Relaxed structures: Ba0.5Pb0.5ZrO3/Ba0.5Sr0.5ZrO3 on PbZrO3(001)

Each layer is strained to the substrate's lattice, and an alloy is one ordered cell. In a superlattice, the layers' middles were held while the interfaces relaxed.

Bulk Ba0.5Pb0.5ZrO3, strained in its (001) plane, started from a⁻a⁻c⁺ tilts (Ba0.5Pb0.5ZrO3), relaxed in r2SCAN:
{"group": "Cmcm", "cell": {"a": 8.267, "b": 8.267, "c": 8.434}, "sites": [["Ba", "4c", 0, 0.0088, 0.25], ["O", "8e", 0.2198, 0, 0], ["O", "8f", 0, 0.2781, 0.0281], ["O", "8g", 0.2153, 0.2603, 0.75], ["Pb", "4c", 0, 0.4747, 0.75], ["Zr", "8d", 0.25, 0.25, 0]]}

Bulk Ba0.5Pb0.5ZrO3, strained in its (001) plane, started from a⁻a⁻c⁻ tilts (Ba0.5Pb0.5ZrO3), relaxed in r2SCAN:
{"group": "P2/c", "cell": {"a": 5.846, "b": 5.846, "c": 8.441, "beta": 90.23}, "sites": [["Ba", "2f", 0.5, 0.4979, 0.75], ["O", "2e", 0, 0.4606, 0.25], ["O", "2f", 0.5, 0.0195, 0.25], ["O", "4g", 0.2115, 0.2119, 0.5111], ["O", "4g", 0.2875, 0.2882, 0.9917], ["Pb", "2e", 0, 0.025, 0.25], ["Zr", "2c", 0, 0.5, 0], ["Zr", "2d", 0.5, 0, 0]]}

A superlattice of the two layers (12 Ba, 72 O, 6 Pb, 6 Sr and 24 Zr atoms), relaxed in r2SCAN:
120
Lattice="5.846 0 0 0 5.846 0 0 0 50.3505" pbc="T T T"
Zr 2.93 2.923 -0.002
Zr 5.845 5.837 -0.002
O 4.542 4.229 0.256
O 0.16 0.277 2.112
Pb 0.139 2.78 2.12
O 2.647 2.764 2.112
Ba 2.976 5.793 2.108
O 4.552 4.217 3.973
Zr 0.002 0.002 4.216
O 4.205 1.281 4.214
Zr 2.921 2.921 4.216
O 1.643 4.564 4.214
O 1.294 1.629 4.468
Ba 2.872 0.051 6.326
O 3.188 3.067 6.325
Pb 5.698 3.07 6.33
O 5.702 5.581 6.325
O 1.297 1.626 8.197
Zr 0 0 8.434
O 4.208 1.285 8.434
Zr 2.923 2.923 8.434
O 1.638 4.561 8.434
O 4.549 4.22 8.671
O 0.143 0.263 10.542
Pb 0.148 2.775 10.542
O 2.659 2.78 10.542
Ba 2.975 5.794 10.542
O 4.549 4.22 12.414
Zr 0 0 12.651
O 4.208 1.285 12.651
Zr 2.923 2.923 12.651
O 1.638 4.561 12.651
O 1.297 1.626 12.888
Ba 2.871 0.052 14.759
O 3.187 3.066 14.759
Pb 5.698 3.071 14.759
O 5.703 5.583 14.759
O 1.297 1.626 16.626
Zr 0 0.001 16.866
O 4.208 1.286 16.867
Zr 2.922 2.923 16.866
O 1.637 4.561 16.866
O 4.547 4.222 17.103
O 0.145 0.266 18.972
Pb 0.144 2.779 18.967
O 2.656 2.778 18.972
Ba 2.974 5.794 18.972
O 4.55 4.219 20.824
O 4.204 1.283 21.081
Zr 2.925 2.924 21.08
O 1.639 4.564 21.082
Zr 5.845 5.843 21.08
O 1.294 1.628 21.326
Ba 2.872 0.051 23.185
O 3.2 3.083 23.182
Pb 5.709 3.059 23.175
O 5.685 5.57 23.182
O 1.308 1.614 25.032
Zr 0.001 0.007 25.293
O 4.227 1.303 25.306
Zr 2.916 2.922 25.293
O 1.619 4.541 25.305
O 4.561 4.207 25.587
O 0.158 0.251 27.375
O 2.67 2.764 27.375
Sr 0.052 2.869 27.371
Ba 2.962 5.805 27.376
O 4.561 4.206 29.164
O 4.239 1.316 29.467
Zr 2.924 2.924 29.465
O 1.606 4.529 29.468
Zr 5.844 5.844 29.465
O 1.288 1.634 29.76
Sr 5.794 2.974 31.548
Ba 2.881 0.042 31.551
O 3.183 3.092 31.551
O 5.676 5.585 31.552
O 1.286 1.637 33.335
Zr 0 0 33.638
O 4.238 1.315 33.638
Zr 2.923 2.923 33.638
O 1.608 4.531 33.638
O 4.56 4.209 33.942
O 0.169 0.26 35.727
O 2.663 2.754 35.727
Sr 0.052 2.871 35.727
Ba 2.965 5.805 35.727
O 4.56 4.209 37.513
Zr 0 0 37.816
O 4.238 1.315 37.816
Zr 2.923 2.923 37.816
O 1.608 4.531 37.816
O 1.286 1.637 38.12
Ba 2.881 0.041 39.905
Sr 5.794 2.975 39.905
O 3.183 3.092 39.905
O 5.677 5.586 39.905
O 1.286 1.637 41.691
Zr 0 0 41.994
O 4.237 1.315 41.994
Zr 2.923 2.923 41.994
O 1.608 4.531 41.994
O 4.56 4.209 42.299
O 0.168 0.26 44.084
O 2.663 2.754 44.084
Sr 0.05 2.873 44.088
Ba 2.965 5.804 44.083
O 4.557 4.212 45.879
Zr 0.001 0.002 46.172
O 4.237 1.317 46.17
Zr 2.92 2.922 46.172
O 1.606 4.532 46.168
O 1.282 1.641 46.473
Ba 2.881 0.04 48.263
Sr 5.79 2.975 48.268
O 3.173 3.081 48.264
O 5.69 5.595 48.264
O 1.284 1.64 50.056
O 4.226 1.304 50.336
O 1.623 4.547 50.337
